Relaxed structures from a DFT study of a regular O atom near the interface of amorphous HfO2 on amorphous InGaZnO4

They can include metastable forms and reference structures, such as a clean host or a free molecule. Learned potentials proposed many of the starting structures, and made any amorphous part.

A reaction's end (Ga20HHf40In20O160Zn20, charge +1), relaxed in r2SCAN:
261
Lattice="11 0 0 0 11 0 0 0 26.3517" pbc="T T T"
O 7.892 0.92 0.038
O 6.076 8.346 0.129
In 1.74 9.318 0.221
O 4.405 5.673 0.428
O 5.15 0.057 0.455
H 7.349 3.113 0.737
Ga 0.812 4.336 0.694
O 3.448 8.25 0.655
In 9.58 2.108 0.905
Zn 5.088 1.975 1.013
O 10.376 5.616 0.955
O 0.27 7.936 1.095
O 7.609 9.759 1.573
O 7.186 5.545 1.825
Zn 7.015 7.648 1.751
In 4.802 9.573 1.827
O 0.72 10.28 1.835
In 1.827 1.036 1.916
O 0.636 2.808 1.912
In 9.691 9.568 1.885
Zn 7.238 0.622 2.038
O 1.847 5.321 1.972
O 6.631 2.511 2.126
O 3.585 2.151 2.229
In 3.656 6.592 2.195
Ga 9.001 5.546 2.343
O 8.86 7.514 2.357
Ga 0.665 6.739 2.467
O 9.221 0.871 2.668
O 9.208 3.694 2.724
O 5.33 7.792 2.833
O 3.165 10.439 2.834
Zn 2.955 3.807 2.902
Zn 6.197 4.21 2.936
O 1.994 7.806 3.123
O 5.83 10.947 3.381
O 4.503 4.894 3.468
Ga 1.582 9.588 3.592
O 10.485 5.945 3.687
Zn 4.152 0.916 3.751
In 0.103 3.842 3.797
Zn 8.209 2.451 3.902
O 10.387 9.316 3.949
O 1.216 0.64 4.096
In 10.197 0.386 4.63
O 1.987 3.986 4.583
O 7.69 6.039 4.575
In 9.153 7.644 4.57
In 5.785 7.217 4.8
Ga 6.821 10.425 4.82
O 6.75 3.298 4.947
O 7.298 8.701 4.938
O 3.666 6.816 4.975
O 8.165 0.708 5.231
O 10.194 2.637 5.213
O 3.722 1.752 5.413
O 2.071 9.441 5.439
In 3.633 4.809 5.571
Ga 7.266 4.812 5.881
In 2.013 0.629 6.11
Zn 5.424 2.17 6.063
Ga 2.998 8.017 6.144
O 5.96 0.103 6.317
O 5.64 5.59 6.323
O 9.918 7.55 6.518
O 10.968 10.753 6.519
O 4.778 8.464 6.707
Zn 0.401 8.814 6.819
Ga 10.631 3.07 6.962
Ga 7.735 0.981 7.099
O 0.073 4.786 7.43
O 8.342 4.885 7.38
O 1.831 7.452 7.43
Ga 4.88 10.14 7.471
O 0.998 1.938 7.619
O 3.268 4.499 7.592
Ga 9.752 6.108 7.603
O 6.474 2.276 7.676
Zn 5.559 6.947 7.742
O 3.14 10.711 7.708
O 9.193 2.171 7.777
Zn 1.736 5.624 8.118
O 8.463 10.592 8.061
In 10.396 0.407 8.466
O 7.206 7.263 8.688
In 7.797 3.475 8.93
O 0.59 9.55 8.852
O 5.759 10.421 9.033
Zn 2.025 2.28 9.176
Ga 4.197 4.528 9.275
O 4.513 6.434 9.267
O 10.261 6.683 9.339
In 7.563 9.19 9.261
Ga 2.378 9.995 9.266
Zn 5.498 1.39 9.444
O 3.939 2.668 9.55
O 6.1 4.471 10.017
O 3.651 8.9 9.993
O 2.397 5.397 10.119
Ga 10.895 8.343 10.087
O 2.153 0.466 10.293
O 7.174 1.955 10.273
O 10.086 0.942 10.431
Ga 3.155 7.141 10.547
O 9.028 3.971 10.581
In 6.335 6.591 10.562
O 9.269 9.045 10.61
Ga 9.635 5.695 10.786
O 1.346 2.753 10.958
O 1.398 7.912 11.077
O 6.488 8.775 11.09
Ga 4.916 9.837 11.107
O 5.066 0.662 11.31
In 8.298 0.642 11.372
Zn 0.649 0.609 11.572
In 3.395 1.829 11.581
Ga 1.71 4.407 11.649
O 8.185 6.434 11.624
Zn 6.756 3.331 11.706
O 0.001 5.209 11.913
O 4.548 6.743 11.884
O 3.509 3.912 12.129
In 9.867 3.222 12.438
In 8.583 8.444 12.561
O 0.28 9.951 12.574
O 4.216 9.402 12.777
O 7.931 2.166 12.893
Ga 4.47 5.22 12.885
Ga 1.058 8.328 12.966
O 6.196 4.527 13.146
O 8.097 10.503 13.05
O 10.784 1.558 13.208
O 2.654 1.005 13.336
O 2.011 6.691 13.445
O 10.391 7.48 13.358
Zn 5.509 8.232 13.466
O 1.195 3.918 13.588
Zn 7.769 5.786 13.705
O 7.21 7.615 13.839
O 9.391 4.592 13.988
Zn 10.27 10.722 13.963
Hf 0.223 5.719 14.124
Zn 3.291 10.313 14.161
Hf 1.438 2.122 14.46
Hf 7.448 0.979 14.642
O 4.257 5.508 14.713
O 1.85 8.855 14.742
O 5.679 2.267 15.063
Hf 2.988 7.122 15.26
O 4.703 8.21 15.302
Hf 5.68 4.243 15.392
O 8.996 10.899 15.421
O 0.681 0.32 15.542
O 7.348 5.217 15.681
O 6.107 10.842 15.717
O 8.453 2.363 15.754
O 2.893 2.621 15.837
O 1.645 5.643 15.829
O 0.113 2.805 15.93
O 10.2 6.025 15.91
O 3.384 10.723 16.067
Hf 9.191 4.281 16.197
Hf 4.536 1.276 16.508
Hf 10.032 1.173 16.609
Hf 5.816 9.056 16.748
Hf 1.305 9.72 16.701
O 7.51 8.103 16.901
O 2.4 7.84 17.129
O 10.805 8.265 17.129
O 5.391 4.281 17.33
Hf 0.602 6.41 17.44
Hf 1.762 3.354 17.46
O 10.872 4.336 17.657
O 5.083 7.407 17.891
O 10.449 10.603 17.862
O 5.857 1.47 18.031
O 8.3 4.627 17.969
Hf 6.729 6.114 18.13
Hf 9.034 8.776 18.111
O 3.481 2.288 18.251
O 2.24 10.233 18.344
O 9.347 2.006 18.357
O 2.114 5.144 18.542
O 5.096 9.919 18.522
O 1.044 1.932 18.597
O 7.96 10.423 18.593
Hf 3.542 8.483 18.994
Hf 5.223 3.219 19.141
O 8.118 7.187 19.151
Hf 9.787 3.838 19.321
O 10.589 6.099 19.325
Hf 2.575 0.834 19.626
Hf 6.29 0.241 19.743
Hf 9.612 0.449 19.659
O 5.822 5.307 19.686
O 1.663 7.754 19.673
O 9.972 8.858 19.98
O 6.839 2.504 20.166
O 4.557 1.264 20.353
Hf 1.4 5.749 20.366
O 0.452 0.19 20.616
O 8.608 4.807 20.587
O 4.264 7.587 20.648
O 2.982 9.918 20.6
O 0.449 3.994 20.672
O 4.154 3.824 20.776
O 9.578 2.272 20.889
Hf 9.273 6.755 20.869
O 8.084 0.172 20.956
Hf 0.793 9.118 21.012
O 2.28 1.963 21.324
O 5.972 9.908 21.438
Hf 4.702 5.7 21.565
O 0.202 7.023 21.744
Hf 0.397 2.202 21.805
Hf 7.573 3.448 21.767
O 7.847 7.817 21.815
O 2.577 5.925 21.976
Hf 4.185 9.216 22.227
Hf 4.112 2.315 22.291
O 6.549 5.141 22.27
Hf 7.876 9.762 22.4
O 2.08 8.716 22.596
O 10.065 9.515 22.558
O 4.03 0.206 22.819
O 6.148 2.336 22.843
O 9.062 5.754 22.825
O 5.113 7.362 23.073
O 4.172 4.262 23.213
O 0.528 0.838 23.428
O 0.393 3.428 23.429
Hf 1.577 6.988 23.421
Hf 7.266 6.68 23.497
O 8.502 3.092 23.62
O 8.496 0.039 24.007
O 7.293 8.668 24.133
O 3.115 2.069 24.19
Hf 9.848 4.528 24.222
Hf 10.37 10.402 24.351
O 6.105 0.208 24.541
O 3.959 9.257 24.505
O 0.182 6.061 24.639
Hf 7.098 1.982 24.714
O 2.988 6.334 24.687
Hf 4.091 0.251 24.84
O 5.915 5.808 24.863
O 0.601 8.642 24.885
Hf 1.159 2.058 24.973
Hf 3.974 4.352 25.169
O 8.552 6.15 25.263
Hf 4.608 7.423 25.296
O 5.34 2.797 25.599
Hf 7.266 9.96 25.785
O 10.781 0.807 25.919
O 10.61 3.396 25.853
Hf 10.173 7.283 25.896
O 9.289 9.198 25.934
O 2.187 3.701 25.954
O 2.361 0.399 26.105
O 7.852 3.415 26.272
Zn 7.006 5.232 26.306

A reaction's end (Ga20HHf40In20O160Zn20, charge +1), relaxed in r2SCAN:
261
Lattice="11 0 0 0 11 0 0 0 26.3517" pbc="T T T"
O 7.917 1.104 0.105
O 6.066 8.413 0.126
In 1.732 9.335 0.215
O 4.398 5.74 0.447
O 5.215 0.095 0.474
Ga 0.883 4.341 0.692
O 3.443 8.291 0.675
Zn 5.046 2.013 0.901
In 9.688 2.074 0.928
O 10.396 5.604 0.888
O 0.228 7.962 1.114
H 7.163 2.969 1.388
O 7.656 9.794 1.55
Zn 6.992 7.554 1.643
O 7.207 5.451 1.726
In 4.853 9.583 1.811
In 1.891 1.036 1.914
In 9.715 9.512 1.859
O 0.756 10.289 1.87
O 0.713 2.811 1.958
O 1.846 5.338 2
Zn 7.3 0.637 2.053
O 6.604 2.609 2.094
O 3.652 2.159 2.235
Ga 9.029 5.529 2.237
In 3.656 6.616 2.207
O 8.805 7.47 2.329
Ga 0.669 6.767 2.467
O 9.227 0.918 2.729
O 9.218 3.679 2.66
O 5.361 7.79 2.82
Zn 2.99 3.806 2.91
O 3.232 10.446 2.86
Zn 6.277 4.354 3.084
O 2.005 7.817 3.127
O 5.905 0.025 3.377
O 4.51 4.909 3.499
O 10.472 5.942 3.647
Ga 1.643 9.603 3.585
Zn 4.197 0.93 3.76
In 0.136 3.868 3.776
O 10.346 9.279 3.931
Zn 8.387 2.482 4.049
O 1.236 0.632 4.107
O 7.619 6.017 4.545
In 9.113 7.611 4.536
In 10.22 0.321 4.621
O 2.005 3.982 4.589
In 5.76 7.245 4.812
Ga 6.856 10.44 4.824
O 6.795 3.307 4.915
O 3.657 6.829 4.985
O 7.29 8.705 4.951
O 10.185 2.68 5.194
O 8.207 0.697 5.274
O 3.738 1.766 5.413
O 2.079 9.446 5.439
In 3.624 4.821 5.591
Ga 7.249 4.821 5.903
In 2.026 0.632 6.112
Zn 5.437 2.168 6.065
Ga 2.99 8.025 6.161
O 5.967 0.107 6.311
O 5.625 5.587 6.341
O 9.903 7.533 6.485
O 10.977 10.744 6.521
O 4.777 8.465 6.714
Zn 0.381 8.803 6.816
Ga 10.631 3.08 6.959
Ga 7.746 0.977 7.124
O 0.072 4.793 7.432
O 8.345 4.887 7.377
O 1.813 7.454 7.432
Ga 4.888 10.146 7.468
O 1.002 1.946 7.601
O 3.255 4.504 7.606
Ga 9.751 6.116 7.603
O 6.492 2.294 7.657
O 3.146 10.711 7.707
O 9.204 2.176 7.778
Zn 5.558 6.952 7.756
Zn 1.727 5.631 8.141
O 8.473 10.591 8.082
In 10.408 0.409 8.469
O 7.21 7.26 8.691
In 7.801 3.482 8.934
O 0.589 9.549 8.852
O 5.768 10.432 9.025
Zn 2.023 2.291 9.168
Ga 4.192 4.534 9.284
O 4.508 6.44 9.274
O 10.26 6.69 9.338
In 7.561 9.187 9.27
Ga 2.377 9.998 9.267
Zn 5.49 1.39 9.451
O 3.94 2.67 9.546
O 6.098 4.475 10.016
O 3.651 8.907 9.998
O 2.393 5.404 10.125
Ga 10.894 8.351 10.097
O 2.142 0.476 10.28
O 7.171 1.955 10.258
O 10.09 0.949 10.428
O 9.025 3.979 10.581
In 6.33 6.592 10.574
Ga 3.153 7.146 10.56
O 9.266 9.046 10.615
Ga 9.632 5.703 10.79
O 1.348 2.763 10.948
O 1.398 7.915 11.08
O 6.475 8.771 11.085
Ga 4.911 9.837 11.123
O 5.054 0.663 11.31
In 8.301 0.646 11.362
Zn 0.649 0.614 11.575
In 3.385 1.836 11.579
O 8.183 6.442 11.627
Zn 6.749 3.335 11.702
Ga 1.704 4.413 11.656
O 10.997 5.216 11.914
O 4.543 6.746 11.889
O 3.505 3.917 12.13
In 9.856 3.227 12.444
In 8.582 8.449 12.569
O 0.268 9.945 12.56
O 4.216 9.404 12.791
O 7.92 2.168 12.876
Ga 4.463 5.224 12.894
Ga 1.056 8.327 12.973
O 8.048 10.501 13.025
O 6.19 4.531 13.144
O 10.773 1.557 13.2
O 2.63 1.001 13.321
O 2.01 6.687 13.444
O 10.388 7.482 13.365
Zn 5.511 8.245 13.492
O 1.183 3.915 13.588
Zn 7.762 5.787 13.719
O 7.211 7.618 13.847
O 9.386 4.596 13.986
Zn 10.279 10.717 13.961
Hf 0.219 5.72 14.131
Zn 3.275 10.318 14.162
Hf 1.429 2.12 14.466
Hf 7.419 0.966 14.62
O 4.255 5.51 14.72
O 1.844 8.854 14.738
O 5.654 2.255 15.057
Hf 2.985 7.129 15.266
O 4.705 8.211 15.321
Hf 5.673 4.232 15.396
O 8.969 10.88 15.386
O 0.668 0.313 15.518
O 8.428 2.356 15.714
O 7.343 5.204 15.682
O 6.091 10.83 15.719
O 2.879 2.616 15.84
O 1.642 5.652 15.828
O 0.089 2.794 15.926
O 10.193 6.014 15.912
O 3.352 10.73 16.062
Hf 9.188 4.264 16.198
Hf 4.524 1.264 16.516
Hf 10 1.158 16.572
Hf 1.302 9.731 16.712
Hf 5.836 9.041 16.767
O 7.516 8.057 16.922
O 2.398 7.85 17.133
O 10.801 8.26 17.131
O 5.378 4.271 17.329
Hf 0.597 6.41 17.443
Hf 1.763 3.351 17.474
O 10.884 4.338 17.649
O 10.47 10.603 17.829
O 5.086 7.403 17.903
O 5.85 1.467 18.031
O 8.306 4.618 17.968
Hf 6.744 6.107 18.136
Hf 9.038 8.757 18.134
O 9.331 1.996 18.296
O 3.468 2.275 18.257
O 2.244 10.256 18.349
O 5.1 9.919 18.52
O 1.026 1.972 18.65
O 2.113 5.14 18.55
O 7.96 10.408 18.569
Hf 3.543 8.493 18.995
Hf 5.212 3.212 19.14
O 8.113 7.182 19.189
Hf 9.822 3.802 19.305
O 10.588 6.114 19.321
Hf 9.654 0.441 19.635
Hf 6.305 0.247 19.74
Hf 2.554 0.84 19.666
O 5.838 5.288 19.69
O 1.665 7.763 19.681
O 9.977 8.886 19.981
O 6.839 2.502 20.156
O 4.555 1.272 20.366
Hf 1.389 5.757 20.369
O 0.49 0.167 20.609
O 8.643 4.797 20.565
O 4.265 7.593 20.647
O 2.986 9.919 20.608
O 0.435 4.023 20.72
O 9.671 2.222 20.763
O 4.152 3.829 20.778
O 8.105 0.176 20.931
Hf 9.262 6.723 20.9
Hf 0.8 9.116 21.022
O 2.265 1.981 21.375
O 5.982 9.92 21.436
Hf 4.68 5.714 21.568
Hf 7.536 3.528 21.722
O 0.168 7.019 21.751
Hf 0.374 2.233 21.855
O 7.889 7.842 21.857
O 2.557 5.929 21.983
Hf 4.181 9.215 22.231
Hf 4.119 2.332 22.299
O 6.517 5.201 22.275
Hf 7.887 9.792 22.4
O 2.076 8.685 22.6
O 10.053 9.545 22.574
O 4.047 0.216 22.822
O 6.157 2.418 22.872
O 8.957 5.676 22.895
O 5.092 7.394 23.08
O 4.153 4.284 23.206
O 8.705 2.892 23.263
O 0.598 0.81 23.448
Hf 1.534 6.955 23.438
O 0.401 3.391 23.51
Hf 7.237 6.738 23.535
O 8.514 0.114 24.048
O 7.244 8.769 24.129
O 3.223 2.093 24.255
Hf 9.685 4.41 24.33
Hf 10.4 10.409 24.357
O 3.953 9.272 24.508
O 6.132 0.311 24.581
Hf 7.283 2.031 24.59
O 0.095 6.013 24.602
O 2.96 6.354 24.707
Hf 4.133 0.243 24.836
O 5.864 5.84 24.865
O 0.613 8.628 24.881
Hf 1.217 2.067 24.974
Hf 4.031 4.377 25.167
O 8.454 6.392 25.303
Hf 4.578 7.442 25.314
O 8.182 3.668 25.591
O 5.522 3.007 25.674
Hf 7.288 10.032 25.79
O 10.852 0.776 25.938
O 10.735 3.338 25.912
Hf 10.164 7.274 25.857
O 9.312 9.255 25.919
O 2.28 3.689 26.005
O 2.426 0.394 26.142
Zn 6.966 5.049 26.216

A reaction's end (Ga20HHf40In20O160Zn20, charge +1), relaxed in r2SCAN:
261
Lattice="11 0 0 0 11 0 0 0 26.3517" pbc="T T T"
O 7.894 1.07 0.063
O 6.044 8.455 0.089
In 1.72 9.345 0.201
O 4.425 5.748 0.421
O 5.228 0.116 0.465
Ga 0.902 4.359 0.704
O 3.428 8.3 0.659
In 9.594 2.112 0.876
O 10.404 5.599 0.895
Zn 5.274 2.055 0.97
O 0.154 8.003 1.154
O 7.684 9.779 1.545
Zn 7.026 7.827 1.644
H 7.363 3.945 1.68
O 7.267 4.936 1.695
In 4.801 9.604 1.794
In 9.769 9.655 1.825
In 1.958 1.069 1.91
O 0.82 10.316 1.862
O 0.871 2.882 2.008
O 1.866 5.405 1.977
Zn 7.299 0.608 2.078
O 3.747 2.193 2.238
In 3.664 6.619 2.169
O 6.731 2.465 2.31
Ga 9.053 5.461 2.262
O 8.69 7.305 2.288
Ga 0.671 6.8 2.479
O 9.314 0.823 2.63
O 9.316 3.613 2.667
O 5.372 7.778 2.772
Zn 2.912 3.796 2.893
O 3.241 10.489 2.868
O 2.019 7.853 3.11
Zn 5.98 3.92 3.268
O 5.882 10.895 3.383
O 4.455 4.921 3.516
O 10.485 5.942 3.648
Ga 1.674 9.633 3.581
Zn 4.269 0.952 3.756
In 0.137 3.839 3.82
O 10.286 9.263 3.888
Zn 8.284 2.445 3.957
O 1.23 0.626 4.11
O 7.654 5.968 4.549
In 9.109 7.582 4.516
In 10.21 0.32 4.611
O 1.999 3.99 4.618
In 5.776 7.175 4.751
Ga 6.841 10.383 4.843
O 7.281 8.648 4.947
O 6.772 3.252 5.045
O 3.666 6.853 4.971
O 8.185 0.678 5.225
O 10.162 2.642 5.203
O 3.735 1.743 5.413
O 2.082 9.45 5.437
In 3.59 4.858 5.611
Ga 7.254 4.814 5.925
In 2.02 0.619 6.111
Zn 5.379 2.143 6.168
Ga 3.006 8.038 6.162
O 5.979 0.084 6.332
O 5.62 5.59 6.331
O 9.903 7.513 6.473
O 10.964 10.721 6.508
O 4.772 8.468 6.736
Zn 0.378 8.782 6.806
Ga 10.618 3.059 6.959
Ga 7.741 0.967 7.098
O 0.066 4.774 7.427
O 8.337 4.88 7.406
O 1.814 7.436 7.408
Ga 4.888 10.137 7.495
O 0.99 1.925 7.605
O 3.249 4.495 7.617
Ga 9.751 6.104 7.6
O 6.478 2.25 7.714
Zn 5.562 6.956 7.747
O 3.148 10.718 7.715
O 9.186 2.158 7.774
Zn 1.716 5.624 8.149
O 8.466 10.572 8.054
In 10.398 0.386 8.455
O 7.21 7.256 8.692
O 0.594 9.536 8.844
In 7.803 3.464 8.951
O 5.766 10.422 9.055
Zn 2.016 2.283 9.168
Ga 4.19 4.531 9.294
O 4.512 6.434 9.273
O 10.271 6.68 9.333
In 7.566 9.182 9.271
Ga 2.376 9.997 9.27
Zn 5.497 1.389 9.468
O 3.934 2.667 9.55
O 6.096 4.466 10.027
O 3.652 8.903 9.994
O 2.392 5.405 10.127
Ga 10.899 8.342 10.092
O 2.141 0.472 10.285
O 7.175 1.954 10.29
O 10.091 0.931 10.414
O 9.045 3.969 10.58
In 6.333 6.586 10.569
Ga 3.157 7.146 10.559
O 9.272 9.037 10.611
Ga 9.637 5.697 10.785
O 1.344 2.763 10.948
O 1.401 7.915 11.081
O 6.484 8.765 11.093
Ga 4.92 9.837 11.114
O 5.052 0.665 11.322
In 8.316 0.645 11.374
Zn 0.645 0.61 11.572
In 3.38 1.835 11.579
O 8.186 6.433 11.624
Zn 6.74 3.324 11.72
Ga 1.701 4.412 11.656
O -0.001 5.223 11.917
O 4.546 6.744 11.889
O 3.502 3.918 12.132
In 9.858 3.232 12.452
In 8.581 8.442 12.564
O 0.267 9.944 12.562
O 4.216 9.402 12.781
O 7.925 2.166 12.891
Ga 4.461 5.224 12.896
Ga 1.055 8.327 12.972
O 8.063 10.496 13.033
O 10.769 1.554 13.195
O 6.189 4.53 13.152
O 2.631 1.002 13.323
O 2.011 6.687 13.447
O 10.388 7.483 13.369
Zn 5.51 8.24 13.481
O 1.177 3.913 13.588
Zn 7.764 5.787 13.721
O 7.209 7.615 13.845
O 9.384 4.6 13.992
Zn 10.267 10.713 13.958
Hf 0.22 5.723 14.134
Zn 3.28 10.315 14.154
Hf 1.426 2.117 14.464
Hf 7.419 0.971 14.626
O 4.255 5.511 14.722
O 1.846 8.855 14.737
O 5.652 2.259 15.058
Hf 2.987 7.131 15.267
O 4.705 8.213 15.316
Hf 5.674 4.236 15.396
O 8.966 10.883 15.393
O 0.666 0.318 15.515
O 8.426 2.361 15.719
O 7.343 5.21 15.693
O 6.085 10.834 15.718
O 2.877 2.617 15.837
O 1.644 5.652 15.832
O 0.087 2.801 15.924
O 10.194 6.019 15.916
O 3.347 10.73 16.056
Hf 9.19 4.268 16.204
Hf 4.519 1.266 16.511
Hf 10 1.163 16.57
Hf 1.306 9.738 16.706
Hf 5.835 9.044 16.762
O 7.516 8.062 16.915
O 2.4 7.855 17.134
O 10.804 8.266 17.127
O 5.372 4.281 17.328
Hf 0.599 6.417 17.445
Hf 1.764 3.359 17.469
O 10.886 4.343 17.65
O 10.474 10.61 17.827
O 5.087 7.409 17.902
O 5.847 1.476 18.025
O 8.31 4.621 17.976
Hf 6.747 6.111 18.128
Hf 9.038 8.765 18.124
O 9.332 2.004 18.292
O 3.465 2.281 18.253
O 2.246 10.265 18.346
O 5.098 9.927 18.514
O 1.024 1.983 18.65
O 2.115 5.145 18.552
O 7.959 10.414 18.559
Hf 3.544 8.5 18.994
Hf 5.207 3.223 19.134
O 8.12 7.186 19.178
Hf 9.83 3.807 19.309
O 10.594 6.119 19.321
Hf 9.659 0.449 19.627
Hf 6.303 0.259 19.728
Hf 2.552 0.85 19.662
O 5.844 5.293 19.686
O 1.666 7.771 19.68
O 9.976 8.891 19.976
O 6.837 2.515 20.144
O 4.553 1.285 20.361
Hf 1.393 5.763 20.371
O 0.494 0.175 20.608
O 8.659 4.808 20.577
O 4.264 7.602 20.644
O 2.982 9.929 20.609
O 0.438 4.031 20.732
O 9.685 2.222 20.753
O 4.147 3.846 20.772
O 8.103 0.191 20.915
Hf 9.266 6.739 20.892
Hf 0.8 9.124 21.021
O 2.264 1.991 21.373
O 5.977 9.937 21.431
Hf 4.674 5.729 21.564
Hf 7.519 3.552 21.707
O 0.167 7.026 21.75
O 7.883 7.853 21.837
Hf 0.376 2.233 21.858
O 2.553 5.945 21.989
Hf 4.173 9.24 22.233
Hf 4.115 2.346 22.295
O 6.516 5.229 22.265
Hf 7.888 9.805 22.376
O 2.069 8.697 22.605
O 10.06 9.552 22.562
O 4.036 0.238 22.826
O 6.153 2.437 22.863
O 8.959 5.705 22.917
O 5.082 7.423 23.078
O 8.705 2.912 23.227
O 4.153 4.298 23.2
Hf 1.52 6.969 23.444
O 0.608 0.819 23.456
O 0.406 3.394 23.52
Hf 7.242 6.762 23.525
O 8.518 0.134 24.012
O 7.254 8.791 24.105
O 3.243 2.122 24.268
Hf 9.716 4.404 24.31
Hf 10.395 10.416 24.348
O 6.13 0.325 24.548
O 3.943 9.298 24.509
Hf 7.294 2.037 24.564
O 0.079 6.029 24.618
O 2.949 6.364 24.706
Hf 4.138 0.271 24.846
O 5.858 5.858 24.827
O 0.601 8.628 24.892
Hf 1.223 2.064 24.997
Hf 4.035 4.369 25.162
O 8.414 6.417 25.338
Hf 4.568 7.452 25.288
O 8.242 3.644 25.576
O 5.568 3.039 25.678
Hf 7.28 10.059 25.757
O 10.829 0.78 25.938
O 10.758 3.333 25.939
Hf 10.133 7.276 25.886
O 9.304 9.277 25.904
O 2.282 3.71 25.992
O 2.419 0.417 26.132
Zn 6.96 5.033 26.124
